Relaxed structures from a DFT study of these cases:
- the reaction O-H* + HfCl4 → O-HfCl3* + HCl at a full inhibitor layer of acetic acid (bound by AcOH + OH* → C2H3O2* + H2O; 6.7 per nm²), less one molecule per cell, on amorphous HfO2 with 6.7 OH per nm²
- the reaction [C2H3O2]* + HfCl4 → Cl* + [C2H3O2]HfCl3* at a full inhibitor layer of acetic acid (bound by AcOH + OH* → C2H3O2* + H2O; 6.7 per nm²), less one molecule per cell, on amorphous HfO2 with 6.7 OH per nm²
- the reaction HfCl4 → HfCl3* + Cl* at a full inhibitor layer of acetic acid (bound by AcOH + OH* → C2H3O2* + H2O; 6.7 per nm²), less one molecule per cell, on amorphous HfO2 with 6.7 OH per nm²
- HfCl4 adsorbed on a full inhibitor layer of acetic acid (bound by AcOH + OH* → C2H3O2* + H2O; 6.7 per nm²), less one molecule per cell, on amorphous HfO2 with 6.7 OH per nm²
- the reaction HfCl4 → HfCl3* + Cl* at a full inhibitor layer of acetic acid (bound by AcOH + OH* → C2H3O2* + H2O; 6.7 per nm²) on amorphous HfO2 with 6.7 OH per nm²
- HfCl4 adsorbed on a full inhibitor layer of acetic acid (bound by AcOH + OH* → C2H3O2* + H2O; 6.7 per nm²) on amorphous HfO2 with 6.7 OH per nm²

They can include metastable forms and reference structures, such as a clean host or a free molecule. Learned potentials proposed many of the starting structures, and made any amorphous part.

A slab (C14Cl4H28Hf29O70), relaxed in r2SCAN+rVV10 with the first 49 atoms held:
145
Lattice="11.0452 0 0 -0.3012 10.8186 0 0 0 32.5" pbc="T T F"
H 3.936 6.808 6
O 4.147 7.473 6.655
H 0.503 1.544 7.021
H 2.618 3.776 7.005
O 1.034 0.885 7.479
O 1.971 3.436 7.627
H 6.892 8.544 7.691
O 1.544 9.102 7.869
O 9.528 8.735 8.066
Hf 3.057 7.979 8.209
H 4.377 10.627 8.22
O 2.018 6.307 8.3
O 4.565 9.685 8.312
O 6.901 8.257 8.61
Hf -0.088 9.996 8.559
O 10.165 4.413 8.75
Hf 2.333 1.742 8.914
O 4.261 1.958 8.916
Hf 1.026 4.792 8.981
H 6.879 6.044 8.958
O 9.872 0.572 9.287
O 6.962 5.309 9.578
O 7.571 2.533 9.751
Hf 8.725 8.243 9.782
O 1.72 0.124 9.932
Hf 5.617 9.168 10.042
O 1.548 3.061 10.13
Hf 8.717 4.309 10.109
O 3.958 7.954 10.117
Hf 5.618 2.347 10.356
O 9.403 6.454 10.389
O 10.53 9.066 10.431
O 5.564 0.263 10.567
Hf 8.797 1.012 10.78
O 7.66 9.826 10.836
O 0.983 5.385 10.872
O 5.046 4.194 10.951
O 6.887 7.56 10.973
O 9.74 2.813 11.216
Hf 6.206 5.764 11.69
O 1.466 8.172 11.661
Hf 0.733 10.249 11.7
Hf -0.152 6.857 11.828
Hf 0.517 3.438 11.92
O 7.726 4.499 11.956
O 4.279 2.079 12.061
O 6.846 1.814 12.203
Hf 3.387 7.977 12.179
O 5.192 9.052 12.168
O 10.008 0.173 12.184
O 1.026 1.507 12.325
O 4.164 6.108 12.36
O 10.321 5.051 12.621
O 2.819 10.158 12.571
Hf 5.21 0.3 12.672
Hf 4.009 3.954 12.668
O 9.39 8.095 12.765
Hf 7.385 8.669 12.793
O 2.119 3.955 13.261
O 6.79 6.825 13.489
O 6.669 10.458 13.525
Hf 7.439 3.154 13.643
O 5.675 4.185 13.638
O 0.425 9.891 13.682
Hf 10.716 1.051 13.907
O 0.407 6.926 13.96
O 8.785 1.695 14.169
O 10.948 3.11 14.208
O 3.057 8.086 14.269
O 4.302 0.472 14.536
Hf 10.28 5.12 14.583
Hf 2.234 10.156 14.635
O 8.29 4.644 14.754
O 7.958 8.771 14.848
H 5.375 4.933 14.944
Hf 10.082 8.603 14.85
O 1.526 1.14 15.011
Hf 7.934 0.144 15.219
O 6.558 1.929 15.242
Hf 1.814 3.133 15.195
O 9.633 10.577 15.263
O 9.4 6.726 15.424
Hf 1.827 7.023 15.448
O 3.802 3.089 15.509
Hf 7.332 6.623 15.485
O 1.079 5.045 15.617
O 5.344 5.546 15.736
O 1.064 8.79 15.792
O 5.709 8.079 15.943
Hf 4.939 1.504 16.2
O 5.778 10.268 16.246
C 5.617 9.058 16.696
O 2.977 10.8 16.769
O 9.76 8.673 17.05
O 1.313 2.808 17.235
O 3.276 6.655 17.215
O 8.299 0.623 17.266
O 7.851 7.548 17.341
H 0.692 0.247 17.441
Hf 4.664 4.745 17.499
Cl 7.218 4.602 17.59
O 1.147 6.959 17.597
C 8.909 8.105 17.777
C 2.74 0.106 17.939
O 4.702 2.772 17.946
H 0.868 9.496 17.99
C 1.544 3.695 18.122
O 2.585 4.393 18.106
C 2.297 6.896 18.067
C 5.359 8.89 18.148
C 1.024 10.561 18.174
C 7.673 0.833 18.336
O 6.421 1.078 18.334
H 5.21 7.846 18.386
H 4.526 9.506 18.477
H 10.675 4.38 18.656
H 6.228 9.24 18.706
O 3.448 0.533 18.876
H 1.047 0.015 19.189
C 0.493 3.928 19.154
O 4.888 5.555 19.273
C 9.139 8.07 19.256
H 9.384 0.259 19.436
C 2.521 7.167 19.511
H 10.045 8.611 19.516
C 8.456 0.8 19.603
H 0.169 2.972 19.565
H 9.211 7.025 19.566
H 3.368 7.833 19.667
Hf 4.908 1.834 19.794
H 8.274 8.459 19.791
H 8.68 1.832 19.882
H 0.845 4.577 19.949
H 1.613 7.598 19.926
H 2.751 6.228 20.014
O 6.619 6.698 20.103
C 5.594 6.092 20.286
H 7.877 0.372 20.42
Cl 6.555 3.175 20.826
Cl 3.084 2.811 20.965
Cl 5.024 10.695 21.115
C 4.952 5.95 21.636
H 4.284 5.095 21.689
H 4.385 6.864 21.837
H 5.731 5.876 22.391

A slab (C14H28Hf28O70), relaxed in r2SCAN+rVV10 with the first 49 atoms held:
140
Lattice="11.0452 0 0 -0.3012 10.8186 0 0 0 30" pbc="T T F"
H 3.936 6.808 6
O 4.147 7.473 6.655
H 0.503 1.544 7.021
H 2.618 3.776 7.005
O 1.034 0.885 7.479
O 1.971 3.436 7.627
H 6.892 8.544 7.691
O 1.544 9.102 7.87
O 9.528 8.735 8.066
Hf 3.057 7.979 8.209
H 4.377 10.627 8.22
O 2.018 6.307 8.3
O 4.565 9.685 8.312
O 6.901 8.257 8.61
Hf -0.088 9.996 8.559
O 10.165 4.413 8.75
Hf 2.333 1.742 8.914
O 4.261 1.958 8.916
Hf 1.026 4.792 8.981
H 6.879 6.044 8.958
O 9.872 0.572 9.287
O 6.962 5.309 9.578
O 7.571 2.533 9.751
Hf 8.725 8.243 9.782
O 1.72 0.124 9.932
Hf 5.617 9.168 10.042
O 1.548 3.061 10.13
Hf 8.717 4.309 10.109
O 3.958 7.954 10.117
Hf 5.618 2.347 10.356
O 9.403 6.454 10.389
O 10.53 9.066 10.431
O 5.564 0.263 10.567
Hf 8.797 1.012 10.78
O 7.66 9.826 10.836
O 0.983 5.385 10.872
O 5.046 4.194 10.951
O 6.887 7.56 10.973
O 9.74 2.813 11.216
Hf 6.206 5.764 11.69
O 1.466 8.172 11.661
Hf 0.733 10.249 11.7
Hf -0.152 6.857 11.828
Hf 0.517 3.438 11.92
O 7.726 4.499 11.956
O 4.279 2.079 12.061
O 6.846 1.814 12.203
Hf 3.387 7.977 12.179
O 5.192 9.052 12.168
O 9.976 0.176 12.215
O 1 1.495 12.327
O 4.173 6.111 12.334
O 2.8 10.16 12.548
O 10.299 5.015 12.573
Hf 5.199 0.302 12.662
Hf 4.012 3.999 12.677
O 9.395 8.093 12.784
Hf 7.392 8.681 12.78
O 2.133 3.882 13.323
O 6.76 6.823 13.467
O 6.682 10.456 13.508
Hf 7.347 3.114 13.694
O 5.604 4.129 13.741
O 0.403 9.894 13.685
Hf 10.723 1.05 13.934
O 0.429 6.821 13.899
O 8.776 1.706 14.223
O -0.087 3.097 14.223
O 3.006 8.103 14.23
O 4.303 0.37 14.534
Hf 10.228 5.08 14.543
Hf 2.209 10.05 14.631
O 8.255 4.63 14.791
Hf 10.119 8.604 14.86
O 7.93 8.745 14.87
O 1.562 1.172 15.037
Hf 7.931 0.118 15.221
O 6.482 1.816 15.252
Hf 1.775 3.193 15.259
O 9.631 10.56 15.298
O 3.371 5.499 15.437
Hf 7.409 6.602 15.387
O 9.42 6.73 15.379
Hf 1.849 6.845 15.387
O 0.808 4.999 15.758
O 0.989 8.674 15.762
O 3.78 2.884 16.004
O 5.663 7.86 16.062
O 5.806 10.066 16.214
Hf 4.895 1.2 16.264
O 6.244 5.201 16.506
C 5.675 8.893 16.746
O 3.033 10.362 16.685
Hf 4.308 4.695 16.934
O 9.699 8.609 17.12
H 6.849 4.726 17.16
O 8.204 0.628 17.292
O 1.078 2.748 17.265
O 7.919 7.264 17.408
H 0.725 0.139 17.642
O 1.942 7.034 17.571
C 2.812 0.134 17.731
C 8.925 7.927 17.824
O 6.185 1.234 18.033
O 2.537 4.182 18.13
H 1.085 9.417 18.114
C 7.407 0.976 18.207
O 3.463 1.084 18.2
C 1.569 3.379 18.239
O 3.966 6.358 18.203
C 5.577 8.868 18.242
C 1.204 10.49 18.254
C 2.823 6.857 18.444
O 7.447 4.102 18.545
O 5.241 3.794 18.613
H 5.539 7.854 18.615
H 4.705 9.444 18.561
H 6.452 9.383 18.64
C 6.393 3.926 19.173
C 9.187 7.852 19.307
H 1.079 10.809 19.288
H 9.535 6.841 19.535
C 7.977 1.064 19.593
H 0.191 2.433 19.579
C 0.971 3.189 19.599
H 9.941 8.576 19.607
H 8.698 0.261 19.744
H 8.509 2.015 19.668
H 0.55 4.141 19.93
C 2.534 7.252 19.86
H 8.261 8 19.865
H 1.528 7.652 19.961
H 3.268 7.991 20.186
H 7.192 1.035 20.345
H 1.762 2.913 20.297
H 2.661 6.372 20.493
C 6.376 3.891 20.678
H 5.784 3.044 21.024
H 5.875 4.796 21.029
H 7.383 3.855 21.087

A slab (C14Cl4H28Hf29O70), relaxed in r2SCAN+rVV10 with the first 49 atoms held:
145
Lattice="11.0452 0 0 -0.3012 10.8186 0 0 0 32.5" pbc="T T F"
H 3.936 6.808 6
O 4.147 7.473 6.655
H 0.503 1.544 7.021
H 2.618 3.776 7.005
O 1.034 0.885 7.479
O 1.971 3.436 7.627
H 6.892 8.544 7.691
O 1.544 9.102 7.869
O 9.528 8.735 8.066
Hf 3.057 7.979 8.209
H 4.377 10.627 8.22
O 2.018 6.307 8.3
O 4.565 9.685 8.312
O 6.901 8.257 8.61
Hf -0.088 9.996 8.559
O 10.165 4.413 8.75
Hf 2.333 1.742 8.914
O 4.261 1.958 8.916
Hf 1.026 4.792 8.981
H 6.879 6.044 8.958
O 9.872 0.572 9.287
O 6.962 5.309 9.578
O 7.571 2.533 9.751
Hf 8.725 8.243 9.782
O 1.72 0.124 9.932
Hf 5.617 9.168 10.042
O 1.548 3.061 10.13
Hf 8.717 4.309 10.109
O 3.958 7.954 10.117
Hf 5.618 2.347 10.356
O 9.403 6.454 10.389
O 10.53 9.066 10.431
O 5.564 0.263 10.567
Hf 8.797 1.012 10.78
O 7.66 9.826 10.836
O 0.983 5.385 10.872
O 5.046 4.194 10.951
O 6.887 7.56 10.973
O 9.74 2.813 11.216
Hf 6.206 5.764 11.69
O 1.466 8.172 11.661
Hf 0.733 10.249 11.7
Hf -0.152 6.857 11.828
Hf 0.517 3.438 11.92
O 7.726 4.499 11.956
O 4.279 2.079 12.061
O 6.846 1.814 12.203
Hf 3.387 7.977 12.179
O 5.192 9.052 12.168
O 9.934 0.169 12.242
O 0.963 1.477 12.295
O 4.174 6.113 12.318
O 2.791 10.162 12.547
O 10.296 5.021 12.568
Hf 5.202 0.307 12.66
Hf 4.008 4.022 12.683
O 9.4 8.087 12.793
Hf 7.398 8.691 12.779
O 2.127 3.797 13.307
O 6.765 6.832 13.464
O 6.681 10.458 13.529
Hf 7.371 3.128 13.662
O 5.63 4.137 13.699
O 0.389 9.888 13.688
Hf 10.715 1.051 13.931
O 0.45 6.811 13.909
O 10.952 3.1 14.192
O 3.015 8.093 14.232
O 8.77 1.707 14.266
O 4.306 0.325 14.546
Hf 10.253 5.08 14.536
Hf 2.203 10.052 14.631
O 8.287 4.63 14.775
O 1.609 1.177 14.938
Hf 10.117 8.606 14.871
O 7.94 8.751 14.868
Hf 7.922 0.112 15.246
O 6.45 1.831 15.177
O 3.353 5.38 15.19
Hf 1.78 3.191 15.257
O 9.632 10.572 15.333
Hf 7.425 6.591 15.374
O 9.437 6.727 15.374
Hf 1.857 6.832 15.414
O 0.842 4.968 15.756
O 1.033 8.686 15.755
O 5.673 7.855 16.072
Hf 4.892 1.279 16.199
O 3.783 2.969 16.173
O 6.211 5.109 16.341
O 5.786 10.073 16.251
Hf 4.277 4.938 16.832
C 5.606 8.891 16.757
O 2.906 10.651 16.793
O 0.773 2.515 17.025
H 9.326 3.348 17.087
O 9.64 8.612 17.092
H 6.703 4.764 17.202
O 8.062 0.759 17.327
O 3.174 6.816 17.317
H 0.186 10.75 17.269
O 7.907 7.216 17.396
O 1.029 6.895 17.681
C 2.492 0.181 17.82
H 10.287 4.647 17.812
C 8.901 7.907 17.814
H 0.902 9.311 17.88
O 6.028 1.424 17.961
C 9.929 3.62 17.957
C 0.868 10.384 18.042
C 0.094 2.763 18.053
C 7.253 1.162 18.208
C 2.163 6.961 18.162
C 5.366 8.849 18.232
H 4.598 9.568 18.52
O 2.981 1.049 18.587
O 7.06 4.426 18.593
H 5.128 7.846 18.569
Cl 2.658 4.18 18.682
O 5.161 5.576 18.737
H 6.295 9.179 18.708
H 9.325 3.585 18.857
H 0.477 10.633 19.02
O 0.442 2.315 19.193
C 6.24 5.112 19.249
C 9.186 7.845 19.287
H 9.716 6.908 19.479
C 7.722 1.324 19.613
C 2.439 7.277 19.587
H 9.821 8.671 19.599
H 8.777 1.082 19.709
H 2.546 8.363 19.684
H 7.526 2.351 19.925
H 3.363 6.805 19.912
H 8.262 7.821 19.862
H 1.6 6.963 20.204
H 7.115 0.689 20.262
Hf 2.227 2.201 20.321
C 6.483 5.425 20.693
H 6.445 6.505 20.843
Cl 4.511 2.32 20.957
H 7.439 5.031 21.03
H 5.674 4.99 21.283
Cl 1.609 0.228 21.445
Cl 1.394 3.786 21.853

A slab (C14Cl4H28Hf29O70), relaxed in r2SCAN+rVV10 with the first 49 atoms held:
145
Lattice="11.0452 0 0 -0.3012 10.8186 0 0 0 32.5" pbc="T T F"
H 3.936 6.808 6
O 4.147 7.473 6.655
H 0.503 1.544 7.021
H 2.618 3.776 7.005
O 1.034 0.885 7.479
O 1.971 3.436 7.627
H 6.892 8.544 7.691
O 1.544 9.102 7.869
O 9.528 8.735 8.066
Hf 3.057 7.979 8.209
H 4.377 10.627 8.22
O 2.018 6.307 8.3
O 4.565 9.685 8.312
O 6.901 8.257 8.61
Hf -0.088 9.996 8.559
O 10.165 4.413 8.75
Hf 2.333 1.742 8.914
O 4.261 1.958 8.916
Hf 1.026 4.792 8.981
H 6.879 6.044 8.958
O 9.872 0.572 9.287
O 6.962 5.309 9.578
O 7.571 2.533 9.751
Hf 8.725 8.243 9.782
O 1.72 0.124 9.932
Hf 5.617 9.168 10.042
O 1.548 3.061 10.13
Hf 8.717 4.309 10.109
O 3.958 7.954 10.117
Hf 5.618 2.347 10.356
O 9.403 6.454 10.389
O 10.53 9.066 10.431
O 5.564 0.263 10.567
Hf 8.797 1.012 10.78
O 7.66 9.826 10.836
O 0.983 5.385 10.872
O 5.046 4.194 10.951
O 6.887 7.56 10.973
O 9.74 2.813 11.216
Hf 6.206 5.764 11.69
O 1.466 8.172 11.661
Hf 0.733 10.249 11.7
Hf -0.152 6.857 11.828
Hf 0.517 3.438 11.92
O 7.726 4.499 11.956
O 4.279 2.079 12.061
O 6.846 1.814 12.203
Hf 3.387 7.977 12.179
O 5.192 9.052 12.168
O 9.943 0.172 12.241
O 0.971 1.475 12.284
O 4.184 6.11 12.338
O 10.276 5.023 12.556
O 2.812 10.162 12.571
Hf 5.182 0.3 12.669
Hf 4.01 4.012 12.687
O 9.408 8.102 12.789
Hf 7.402 8.709 12.765
O 2.118 3.801 13.271
O 6.783 6.845 13.444
O 6.675 10.472 13.529
Hf 7.393 3.121 13.631
O 5.632 4.078 13.711
O 0.41 9.899 13.69
Hf 10.746 1.068 13.936
O 0.458 6.799 13.896
O -0.087 3.115 14.175
O 3.025 8.059 14.237
O 8.779 1.713 14.264
Hf 10.217 5.077 14.527
O 4.329 0.361 14.579
Hf 2.212 10.083 14.653
O 8.249 4.621 14.825
O 1.629 1.196 14.928
Hf 10.139 8.618 14.864
O 7.944 8.768 14.863
Hf 7.933 0.122 15.248
O 6.499 1.867 15.288
Hf 1.813 3.275 15.261
O 3.212 5.159 15.272
O 9.643 10.58 15.321
Hf 7.426 6.685 15.367
O 9.439 6.747 15.351
Hf 1.853 6.806 15.409
O 1.045 8.678 15.743
O 0.757 4.985 15.774
H 6.627 4.398 16.064
O 5.676 7.807 16.067
O 3.749 2.896 16.238
O 6.124 5.22 16.175
O 5.767 10.018 16.179
Hf 4.919 1.266 16.269
C 5.588 8.867 16.725
O 2.893 10.669 16.826
H 9.267 3.16 16.893
O 0.772 2.556 17.009
Hf 4.266 4.847 16.95
O 9.658 8.627 17.081
H 0.166 10.759 17.19
O 3.199 6.777 17.299
O 8.08 0.586 17.361
O 7.936 7.227 17.414
H 10.035 4.537 17.707
O 1.059 6.925 17.664
C 2.446 0.203 17.828
C 9.772 3.476 17.809
C 8.923 7.933 17.817
H 0.859 9.332 17.859
C 0.013 2.736 17.99
C 0.814 10.408 17.998
O 6.007 1.005 18.076
C 2.195 6.978 18.141
O 5.668 3.618 18.181
C 5.323 8.821 18.194
C 7.237 0.8 18.285
H 5.082 7.817 18.514
H 4.567 9.547 18.488
O 2.902 1.065 18.62
H 9.118 3.357 18.668
H 6.253 9.121 18.685
Cl 2.582 4.224 18.78
O 5.226 5.661 18.792
C 5.87 4.585 18.988
H 0.378 10.67 18.954
O 0.322 2.33 19.155
C 9.214 7.906 19.291
H 9.885 7.062 19.476
C 2.472 7.336 19.555
H 2.529 8.428 19.627
H 9.732 8.811 19.604
C 7.722 0.762 19.699
H 8.669 1.296 19.79
H 7.667 5.181 19.897
H 3.416 6.913 19.89
H 8.304 7.75 19.87
H 7.634 10.541 19.963
C 6.844 4.493 20.106
H 7.219 3.481 20.226
H 1.651 7.001 20.186
Hf 2.083 2.186 20.338
H 6.968 1.15 20.379
H 6.364 4.821 21.028
Cl 4.326 2.272 21.103
Cl 1.392 0.202 21.406
Cl 1.167 3.743 21.856

A slab (C14H28Hf28O70), relaxed in r2SCAN+rVV10 with the first 49 atoms held:
140
Lattice="11.0452 0 0 -0.3012 10.8186 0 0 0 30" pbc="T T F"
H 3.936 6.808 6
O 4.147 7.473 6.655
H 0.503 1.544 7.021
H 2.618 3.776 7.005
O 1.034 0.885 7.479
O 1.971 3.436 7.627
H 6.892 8.544 7.691
O 1.544 9.102 7.87
O 9.528 8.735 8.066
Hf 3.057 7.979 8.209
H 4.377 10.627 8.22
O 2.018 6.307 8.3
O 4.565 9.685 8.312
O 6.901 8.257 8.61
Hf -0.088 9.996 8.559
O 10.165 4.413 8.75
Hf 2.333 1.742 8.914
O 4.261 1.958 8.916
Hf 1.026 4.792 8.981
H 6.879 6.044 8.958
O 9.872 0.572 9.287
O 6.962 5.309 9.578
O 7.571 2.533 9.751
Hf 8.725 8.243 9.782
O 1.72 0.124 9.932
Hf 5.617 9.168 10.042
O 1.548 3.061 10.13
Hf 8.717 4.309 10.109
O 3.958 7.954 10.117
Hf 5.618 2.347 10.356
O 9.403 6.454 10.389
O 10.53 9.066 10.431
O 5.564 0.263 10.567
Hf 8.797 1.012 10.78
O 7.66 9.826 10.836
O 0.983 5.385 10.872
O 5.046 4.194 10.951
O 6.887 7.56 10.973
O 9.74 2.813 11.216
Hf 6.206 5.764 11.69
O 1.466 8.172 11.661
Hf 0.733 10.249 11.7
Hf -0.152 6.857 11.828
Hf 0.517 3.438 11.92
O 7.726 4.499 11.956
O 4.279 2.079 12.061
O 6.846 1.814 12.203
Hf 3.387 7.977 12.179
O 5.192 9.052 12.168
O 9.919 0.133 12.236
O 0.952 1.444 12.289
O 4.218 6.101 12.323
O 2.816 10.155 12.547
O 10.295 5.015 12.571
Hf 5.182 0.298 12.671
Hf 3.983 4.027 12.768
O 9.414 8.064 12.794
Hf 7.412 8.688 12.754
O 2.108 3.681 13.21
O 6.805 6.803 13.447
O 6.698 10.443 13.507
Hf 7.382 3.075 13.698
O 0.419 9.851 13.674
Hf 10.712 1.022 13.904
O 0.487 6.795 13.878
O 5.551 4.028 14.066
O 8.773 1.704 14.246
O 10.931 3.074 14.184
O 3.075 8.088 14.223
Hf 10.288 5.068 14.533
O 4.344 0.342 14.56
Hf 2.246 10.043 14.632
O 3.33 5.268 14.725
O 8.287 4.642 14.757
Hf 10.2 8.61 14.87
O 7.995 8.733 14.851
O 1.54 1.08 14.981
Hf 7.943 0.073 15.23
O 6.539 1.748 15.299
Hf 1.721 3.08 15.27
Hf 7.546 6.684 15.344
O 9.652 10.555 15.292
O 9.541 6.722 15.43
Hf 1.923 6.794 15.355
O 0.912 4.971 15.697
O 1.08 8.63 15.744
O 3.718 2.77 15.768
O 5.7 7.771 15.829
Hf 4.578 4.602 16.03
O 5.794 9.952 16.159
Hf 4.959 1.152 16.337
H 9.441 3.096 16.599
O 6.439 5.335 16.554
C 5.606 8.755 16.59
O 3.031 10.407 16.71
H 7.007 4.584 16.783
O 3.513 6.411 17.007
O 0.921 2.681 17.114
O 9.795 8.667 17.09
O 8.191 0.473 17.322
H 10.006 4.606 17.368
O 7.961 7.41 17.395
O 5.651 3.041 17.517
C 9.784 3.545 17.535
O 1.468 6.808 17.627
H 0.442 10.786 17.556
C 2.81 0.221 17.735
C 8.998 8.027 17.806
C 0.004 2.871 18.027
C 2.636 6.559 17.966
C 5.28 8.552 18.037
O 3.923 4.205 18.124
O 6.157 0.701 18.208
O 3.472 1.187 18.157
H 4.259 8.886 18.23
C 7.406 0.614 18.309
H 8.995 3.47 18.283
H 5.385 7.502 18.276
C 1.223 10.582 18.296
H 1.229 9.496 18.41
C 4.873 3.457 18.455
H 5.942 9.153 18.654
H 1.294 0.303 19.21
O 0.132 2.541 19.194
C 9.302 7.935 19.278
C 3 6.493 19.412
H 9.929 7.05 19.42
H 4.064 6.363 19.571
H 9.872 8.801 19.608
C 8.045 0.648 19.666
H 8.898 1.332 19.655
C 5.136 3.112 19.874
H 2.466 5.649 19.85
H 2.645 7.403 19.899
H 8.394 7.805 19.866
H 8.149 10.475 19.88
H 5.178 2.027 19.958
H 6.115 3.506 20.157
H 7.333 0.92 20.44
H 4.36 3.521 20.515
